Relaxed structures: amorphous Si50Ca26Y24 oxynitride with 47% N

A learned potential made each cell by melting and quenching, and DFT then relaxed it at 0 K.

A cell of the glass, with its volume free (Ca11N26O29Si21Y10), relaxed in r2SCAN+rVV10:
97
Lattice="10.8629 0 0 0 10.8629 0 0 0 10.8629" pbc="T T T"
Si 4.172 7.75 0.038
Si 10.617 9.953 0.227
O 0.897 2.576 0.338
O 2.554 8.042 0.319
Ca 2.859 10.421 0.424
Ca 4.797 4.434 0.574
O 7.476 7.986 0.65
N 10.304 8.327 0.575
N 4.931 9.103 0.699
Y 6.723 10.36 0.728
N 8.54 3.422 0.832
N 5.186 1.691 1.059
Si 7.843 4.948 1.109
Y 9.776 1.64 1.173
O 4.426 6.523 1.162
Si 8.92 7.845 1.41
N 0.401 10.683 1.644
Si 1.478 3.292 1.724
N 0.78 4.82 1.705
N 9.03 6.092 1.659
Ca 2.303 6.524 2.069
N 3.12 3.341 2.189
O 6.607 4.813 2.207
Y 5.986 7.67 2.293
O 8.126 0.654 2.436
Si 4.03 1.86 2.353
N 2.92 0.525 2.631
Si 10.371 5.501 2.57
O 0.63 2.232 2.793
Y 6.93 2.633 2.827
Si 1.237 0.618 2.891
N 8.552 8.725 2.873
O 6.243 9.887 3.003
O 0.272 6.821 3.257
Ca 10.745 8.982 3.319
Si 7.833 10.16 3.452
N 4.975 1.925 3.824
O 10.032 4.54 3.847
O 4.489 7.984 3.966
Y 4.441 10.42 4.17
N 0.54 0.204 4.374
O 2.804 5.979 4.404
O 7.935 2.954 4.715
Y 3.653 3.666 4.731
Y 10.176 2.436 4.774
O 5.243 5.486 4.882
Si 4.182 6.698 4.897
N 7.917 10.733 5.015
Y 0.701 5.644 5.131
N 1.475 3.47 5.365
O 1.959 8.972 5.477
Ca 7.4 5.16 5.764
Si 0.776 10.178 5.783
Ca 6.712 1.675 6.097
N 10.198 9.277 6.08
N 9.529 6.271 6.199
Si 8.619 10.105 6.392
N 4.299 10.177 6.399
O 3.964 7.358 6.464
Si 3.182 8.957 6.623
O 4.462 2.629 6.654
Si 9.518 7.871 6.861
O 8.023 8.607 6.915
O 1.23 0.229 7.008
O 10.349 2.697 6.957
Si 0.952 3.423 6.972
O 6.584 3.721 7.387
N 0.887 5.21 7.442
O 6.295 6.406 7.46
N 8.572 0.398 7.638
Ca 3.147 1.116 7.644
Si 4.98 3.64 7.845
N 3.896 5.027 7.797
Si 10.13 5.789 7.766
Si 4.77 6.513 7.924
O 2.587 8.777 8.091
N 1.892 3.047 8.344
N 10.054 7.38 8.435
Si 2.293 4.724 8.482
Ca 10.848 1.026 8.598
Ca 5.16 9.596 8.628
O 9.307 4.74 8.711
Si 8.06 0.087 9.215
Ca 7.524 7.287 9.276
N 4.687 7.375 9.337
Y 7.564 3.489 9.407
O 7.229 9.555 9.436
N 5.069 3.187 9.476
Y 1.167 7.887 9.48
O 4.188 0.551 9.596
N 6.904 1.221 9.821
O 1.986 5.583 9.827
O 0.926 10.068 9.925
Si 5.269 1.657 10.185
N 9.343 0.124 10.43
Ca 10.859 4.504 10.436
O 7.061 5.328 10.564

A cell of the glass, with its volume free (Ca11N26O29Si21Y10), relaxed in r2SCAN+rVV10:
97
Lattice="10.9115 0 0 0 10.9115 0 0 0 10.9115" pbc="T T T"
Si 4.881 6.047 0.054
O 3.383 5.444 0.181
O 5.794 0.826 0.326
N 2.937 1.508 0.351
Ca 1.474 6.659 0.587
Si 9.229 8.194 0.585
Si 4.137 8.777 0.81
Si 10.506 2.333 0.9
N 9.187 9.831 0.999
O 1.113 3.076 1.208
Y 8.16 4.834 1.25
N 5.906 5.834 1.386
Si 1.787 1.541 1.598
Ca 7.148 10.744 1.608
N 0.201 0.894 1.673
N 8.982 6.948 1.688
O 5.374 9.321 1.717
Y 4.708 2.243 1.846
O 3.049 8.139 1.792
O 9.548 3.243 1.852
Si 10.075 10.574 2.29
O 6.733 3.569 2.493
O 1.07 6.07 2.643
Ca 6.841 7.719 2.585
N 2.757 1.367 2.941
Si 5.801 4.966 2.871
O 5.772 0.906 3.125
N 4.265 4.235 3.122
O 8.895 0.52 3.189
Ca 0.512 4.031 3.246
N 0.022 9.469 3.214
Ca 4.11 10.229 3.505
Y 10.372 7.17 3.576
Ca 3.014 6.742 3.653
Y 7.392 1.993 4.015
N 6.608 5.979 3.981
Si 2.241 1.38 4.553
O 4.587 8.405 4.618
Si 4.275 3.761 4.741
Si 0.823 9.55 4.681
O 0.873 2.293 4.88
O 1.365 8.018 4.873
N 8.408 7.878 5.117
N 10.785 5.316 5.154
N 1.999 10.706 5.169
N 3.479 2.296 5.345
N 5.89 3.489 5.299
Si 7.183 6.708 5.401
O 3.397 5.016 5.476
Ca 9.972 1.015 5.613
N 8.719 3.153 5.797
O 10.413 9.684 5.817
O 7.135 0.795 5.921
Si 9.651 4.617 6.13
Si 7.217 3.942 6.227
O 8.039 5.454 6.227
Si 4.921 8.348 6.204
Si 9.192 8.652 6.414
Y 1.921 3.575 6.495
N 6.002 7.076 6.601
Ca 0.939 6.914 6.706
Y 5.11 2.091 7.008
N 5.37 9.83 6.994
O 3.506 7.892 7.058
Si 6.84 10.689 7.16
O 8.182 9.7 7.344
Ca 2.907 10.11 7.346
Y 4.229 5.726 7.485
N 9.968 7.887 7.722
O 3.818 3.593 7.763
N 6.703 3.653 7.776
N 10.088 4.55 7.788
O 10.217 0.96 7.884
O 1.829 5.358 8.04
N 6.793 0.818 8.564
Y 8.688 2.612 8.554
N 1.245 2.89 8.62
Si 0.586 4.455 8.752
Ca 6.28 8.064 8.906
O 4.134 0.835 9.045
Si 0.415 1.473 9.049
N 1.434 0.068 9.215
Y 9.979 9.684 9.183
Si 6.471 4.276 9.336
Y 9.384 6.288 9.27
N 5.499 5.649 9.413
Si 5.663 1.257 9.724
Ca 3.127 3.523 9.925
O 5.533 2.939 9.969
N 8.006 4.424 10.016
Si 2.872 0.313 10.121
O 0.23 5.197 10.14
O 8.157 8.112 10.147
N 10.135 1.946 10.224
O 10.61 7.957 10.545
O 3.447 9.789 10.639
O 4.776 7.704 10.656

A cell of the glass, with its volume free (Ca11N27O31Si22Y11), relaxed in r2SCAN+rVV10:
102
Lattice="11.1359 0 0 0 11.1359 0 0 0 11.1359" pbc="T T T"
O 2.217 5.448 0.005
N 9.917 4.092 0.301
O 8.768 8.361 0.412
O 5.766 0.66 0.467
Ca 7.974 1.409 0.505
O 7.783 5.912 0.609
N 5.152 4.474 0.66
Y 4.026 2.504 1.292
Y 3.869 6.38 1.274
Si 8.836 4.874 1.357
Ca 10.73 8.927 1.416
O 3.883 10.176 1.407
Ca 0.493 5.693 1.522
Ca 11.06 2.271 1.708
Si 5.392 10.773 1.676
O 1.386 10.2 1.792
N 7.578 3.706 1.983
Si 6.005 4.5 2.141
Y 7.592 7.675 2.066
O 6.528 9.752 2.146
O 2.13 2.512 2.443
O 8.9 1.415 2.571
Si 2.74 9.75 2.585
O 2.725 5.059 2.678
N 9.291 5.776 2.746
O 5.834 6.1 2.711
O 5.036 0.745 2.874
N 2.987 8.077 2.916
O 0.355 7.407 3.078
N 5.163 3.535 3.219
Si 8.144 2.696 3.253
O 8.949 8.927 3.288
N 0.326 4.161 3.432
Si 1.954 3.78 3.478
Ca 7.755 10.765 3.92
Si 10.049 4.863 3.986
Si 1.707 7.668 3.961
N 2.897 10.759 4.023
Si 4.445 0.269 4.402
N 9.1 3.496 4.446
Y 4.148 5.506 4.397
N 7.168 2.037 4.582
Si 5.629 2.823 4.66
Y 10.043 7.957 4.807
O 5.634 10.357 4.796
O 1.998 6.424 5.021
N 2.607 3.731 5.065
N 1.159 8.846 5.122
N 4.503 1.677 5.368
O 10.063 5.749 5.417
Si 1.953 10.33 5.444
Si 8.59 2.367 5.627
O 9.217 0.846 5.74
N 5.31 4.03 5.882
O 4.474 6.943 5.92
Si 3.739 3.07 6.13
N 0.741 0.266 6.211
O 7.658 7.734 6.21
Ca 0.872 4.637 6.32
Y 5.491 8.825 6.297
Ca 7.747 5.441 6.471
N 3.305 9.945 6.54
N 9.692 9.4 6.604
Si 10.235 10.982 6.651
Y 2.491 7.696 6.832
O 8.421 3.085 7.057
Si 8.261 8.808 7.357
O 7.023 9.907 7.53
Si 0.79 1.296 7.706
Ca 6.255 2.797 7.752
N 3.471 3.271 7.819
Ca 4.564 5.567 7.807
N 0.412 2.928 7.91
Si 2.841 10.289 8.113
O 4.64 7.846 8.187
N 10.359 0.515 8.272
N 2.256 0.712 8.431
O 6.578 5.025 8.355
O 1.673 9.199 8.444
N 1.648 6.349 8.526
O 4.936 1.262 8.595
N 8.677 8.084 8.836
Si 3.47 1.902 8.917
Y 10.953 8.189 9.06
Y 9.678 2.852 9.196
O 3.994 10.014 9.346
Ca 1.79 3.987 9.514
Y 6.22 10.975 9.462
O 7.495 2.523 9.732
Si 4.67 8.435 9.708
Si 9.939 11.085 9.879
N 8.34 10.585 10.137
Si 2.058 6.783 10.156
Si 7.958 8.844 10.213
N 6.212 8.781 10.331
Y 6.857 4.544 10.386
O 11.026 9.994 10.399
N 3.004 2.179 10.512
N 3.511 7.594 10.573
O 10.184 1.315 10.788
O 0.71 7.459 10.907
Ca 2.123 10.85 10.866

A cell of the glass, with its volume free (Ca11N26O29Si21Y10), relaxed in r2SCAN+rVV10:
97
Lattice="10.9008 0 0 0 10.9008 0 0 0 10.9008" pbc="T T T"
O 7.738 7.586 0.041
Y 9.077 5.702 0.09
Si 1.338 10.173 0.112
N 3.006 10.053 0.341
Si 4.788 4.809 0.509
Si 8.534 9.004 0.537
Si 6.345 10.8 0.502
N 4.767 3.112 0.646
N 0.249 6.114 0.607
Y 7.285 3.267 0.701
Ca 3.502 7.705 1.002
Si 0.263 7.659 1.219
N 7.563 10.086 1.404
O 0.841 10.851 1.518
O 5.125 0.466 1.552
Ca 1.552 2.845 1.598
N 9.675 8.387 1.658
O 7.911 5.132 1.828
Si 5.028 2.137 2.053
O 4.858 5.372 2.104
O 5.338 8.209 2.295
N 1.372 8.018 2.52
Y 3.017 10.751 2.54
N 6.609 2.348 2.656
Ca 7.646 7.337 2.71
N 2.042 5.03 2.924
N 3.607 2.012 3.017
Y 10.521 9.865 3.247
Si 3.719 5.24 3.323
Ca 6.403 10.594 3.4
Ca 8.804 1.733 3.546
Si 1.778 6.675 3.503
N 0.191 2.058 3.595
Ca 6.686 4.453 3.715
Si 4.786 8.121 3.823
N 3.516 6.911 3.9
O 4.125 9.628 4.09
O 8.522 10.347 4.145
O 8.933 3.928 4.187
O 1.657 10.861 4.345
Y 0.39 4.18 4.465
N 4.372 4.304 4.533
O 9.035 7.13 4.619
Si 3.759 2.698 4.651
N 6.15 7.944 4.848
Si 1.146 1.45 4.852
N 0.925 6.46 4.991
O 10.689 8.902 5.324
N 2.182 2.708 5.409
Ca 2.102 8.943 5.391
Si 10.416 7.264 5.509
N 4.905 1.815 5.581
Si 8.638 3.534 5.737
Y 8.292 8.973 5.822
N 8.838 1.909 5.911
N 7.026 3.909 6.142
Ca 3.491 5.646 6.287
O 0.476 0.989 6.401
O 9.749 4.534 6.45
Si 5.626 7.852 6.516
Si 5.947 2.573 6.637
N 3.954 8.281 6.627
Ca 4.817 10.686 6.775
Si 9.825 1.175 6.981
N 9.892 7.16 7.191
N 5.584 6.33 7.295
Si 6.485 4.963 7.414
N 6.628 8.915 7.444
O 9.366 10.548 7.386
O 6.426 1.404 7.655
Si 9.511 5.584 7.724
O 1.692 8.968 7.698
O 5.36 3.743 7.831
Si 2.96 7.994 7.965
O 2.437 6.459 8.136
O 7.886 5.402 8.226
Y 1.709 1.417 8.413
O 10.114 2.059 8.385
Y 10.618 9.047 8.561
N 3.651 0.368 8.739
Ca 7.536 10.765 8.779
N 10.342 4.914 9.001
Ca 5.046 2.107 9.43
Y 6.152 7.61 9.385
O 3.782 8.368 9.366
Si 10.45 3.267 9.537
O 0.766 10.841 9.651
Y 1.556 5.358 9.856
Si 4.009 10.046 9.858
N 1.205 3.053 9.972
O 9.05 9.544 9.994
N 5.66 9.776 10.244
O 6.12 5.191 10.541
O 6.846 1.253 10.587
O 9.321 3.277 10.742
O 3.524 5.645 10.838
O 0.805 8.596 10.784

A cell of the glass, with its volume free (Ca11N26O29Si21Y10), relaxed in r2SCAN+rVV10:
97
Lattice="10.8543 0 0 0 10.8543 0 0 0 10.8543" pbc="T T T"
N 7.016 7.104 0.119
O 9.362 5.33 0.177
Si 7.84 0.373 0.283
Y 9.785 3.337 0.272
O 2.985 9.026 0.404
N 10.657 10.072 0.394
N 4.109 1.397 0.589
O 6.593 10.326 0.823
Y 2.519 2.992 0.942
O 5.886 4.761 0.946
N 2.995 5.388 1.452
O 0.627 4.137 1.706
N 8.674 0.59 1.807
Y 7.883 5.646 1.795
N 0.706 7.125 1.818
Si 10.089 10.336 2.033
O 6.327 2.09 2.058
Si 1.432 5.573 2.098
Si 4.751 1.344 2.163
Ca 3.054 8.007 2.32
O 5.408 8.207 2.312
N 8.721 3.424 2.39
N 9.281 8.862 2.566
Si 7.926 1.983 2.662
Si 10.165 7.465 2.717
N 3.71 2.466 2.98
Ca 4.647 4.657 2.993
Y 7.09 9.835 2.989
O 5.071 0.05 3.1
N 0.148 0.062 3.383
O 6.482 5.922 3.508
Si 5.642 7.281 3.623
Y 10.421 4.126 3.74
O 1.469 5.47 3.72
N 9.497 6.25 3.656
O 2.147 9.012 4.061
O 7.762 1.364 4.2
O 4.175 6.785 4.166
Si 3.168 2.184 4.534
Si 1.311 10.355 4.459
O 1.791 3.103 4.746
O 6.291 8.315 4.698
Ca 4.321 9.861 4.934
N 2.542 0.657 5.019
Ca 2.124 6.977 5.199
Ca 9.53 0.379 5.622
O 4.289 2.59 5.66
Y 9.123 7.14 5.797
O 8.779 9.18 5.872
Y 6.476 1.967 6.018
N 10.402 3.62 5.962
Si 1.216 3.49 6.226
N 0.83 10.26 6.263
Ca 5.256 6.977 6.397
O 0.364 7.652 6.448
N 5.849 10.786 6.353
O 3.566 8.303 6.515
Si 2.023 0.612 6.701
O 2.052 4.793 6.771
O 5.471 4.801 6.806
O 7.895 3.942 7.011
N 1.554 2.194 7.348
Si 9.52 4.043 7.319
O 7.316 6.629 7.292
O 8.271 1.289 7.356
Si 0.52 8.979 7.494
Ca 7.389 9.34 7.527
N 3.278 0.066 7.727
Ca 3.836 3.58 7.749
Si 6.815 5.049 7.685
O 9.742 5.601 7.699
Si 5.059 0.117 7.836
Si 3.423 9.125 7.927
Ca 0.995 6.2 8.095
N 1.91 8.674 8.514
N 5.862 1.48 8.572
O 10.117 3.173 8.623
N 5 9.378 8.641
N 0.062 0.395 8.717
Si 0.462 1.976 8.732
N 10.161 8.655 8.744
Si 7.608 1.211 8.837
N 6.64 4.769 9.303
Ca 8.679 6.728 9.484
Si 9.984 10.171 9.619
N 8.237 10.511 9.579
O 3.555 3.994 10.06
O 1.744 6.039 10.087
N 4.481 6.554 10.091
Ca 2.462 0.099 10.218
O 1.056 2.357 10.233
N 7.867 1.978 10.389
Si 5.992 5.857 10.472
Y 5.759 2.848 10.583
Si 3.232 5.576 10.589
Y 1.075 8.164 10.618
Y 5.301 8.65 10.817

A cell of the glass, with its volume free (Ca11N26O29Si21Y10), relaxed in r2SCAN+rVV10:
97
Lattice="10.8238 0 0 0 10.8238 0 0 0 10.8238" pbc="T T T"
O 2.089 2.581 0.354
O 9.546 6.406 0.563
O 6.164 2.569 0.821
Y 0.936 5.486 0.763
O 1.008 7.855 0.784
Si 0.659 1.933 0.972
Ca 2.572 9.732 1.039
O 6.742 9.9 1.068
N 6.551 7.172 1.308
O 8.163 4.048 1.488
Y 8.811 10.244 1.505
O 0.183 3.362 1.665
Ca 5.296 0.641 1.845
Si 6.721 3.518 2.041
Si 6.258 8.669 2.071
N 1.097 0.825 2.198
Ca 4.275 6.456 2.422
Si 0.656 8.055 2.369
O 4.683 9.062 2.352
O 5.648 4.577 2.548
N 2.371 5.184 2.522
Y 8.486 6.662 2.648
N 10.364 9.272 2.773
O 2.124 8.449 2.948
Y 2.289 2.959 2.996
N 0.036 6.594 3.086
N 9.276 0.944 3.273
Ca 9.568 3.434 3.289
Si 0.021 0.068 3.38
O 7.166 2.607 3.394
N 7.39 8.627 3.359
N 4.001 1.652 3.716
Si 1.322 5.663 3.786
Ca 2.958 10.089 4.099
Si 7.903 1.315 4.223
O 8.15 5.034 4.177
N 6.517 0.263 4.274
N 0.844 4.144 4.48
O 4.394 6.283 4.672
Ca 5.837 4.567 4.759
N 0.809 10.565 4.823
Si 5.152 1.208 4.858
Si 7.141 9.47 4.852
O 1.819 6.622 5.1
Y 10.664 8.399 5.233
O 8.989 7.022 5.556
Si 8.481 5.499 5.711
Si 3.348 6.859 5.756
N 8.606 9.767 5.787
O 4.277 0.113 5.862
N 8.232 1.799 5.875
O 3.397 8.547 5.894
N 5.506 2.468 6.028
N 6.082 8.812 6.001
Si 0.397 3.86 6.068
N 9.658 4.538 6.497
Si 4.667 9.442 6.502
O 7.081 5.523 6.553
N 0.979 2.461 6.718
Si 8.512 0.29 6.797
Y 3.248 2.301 6.809
Y 0.817 0.108 6.96
Si 6.868 2.101 6.983
N 3.576 6.213 7.3
Ca 7.715 7.816 7.334
O 0.545 8.77 7.253
O 0.973 5.005 7.414
O 6.98 0.508 7.568
N 9.663 0.462 8.024
Si 10.18 5.24 7.982
O 4.429 9.666 8.134
Ca 5.577 4.922 8.163
N 2.512 0.904 8.326
Si 2.504 5.309 8.285
O 6.925 3.009 8.35
N 3.203 3.761 8.494
N 9.537 6.712 8.558
Y 1.045 2.742 9.011
Ca 3.841 7.586 9.217
Si 3.359 10.588 9.197
Y 0.463 8.122 9.343
O 6.387 7.865 9.394
N 9.921 4.346 9.466
N 1.855 6.154 9.597
Ca 6.315 10.221 9.631
Si 9.598 0.333 9.686
O 2.383 9.319 9.658
O 7.453 5.513 10.002
Si 9.084 5.825 9.964
O 8.095 0.717 10.308
Ca 4.145 2.63 10.336
Y 8.197 2.934 10.272
O 4.943 5.875 10.267
O 9.872 9.674 10.333
N 4.276 0.239 10.531
N 10.5 1.542 10.484
Si 6.33 6.676 10.543
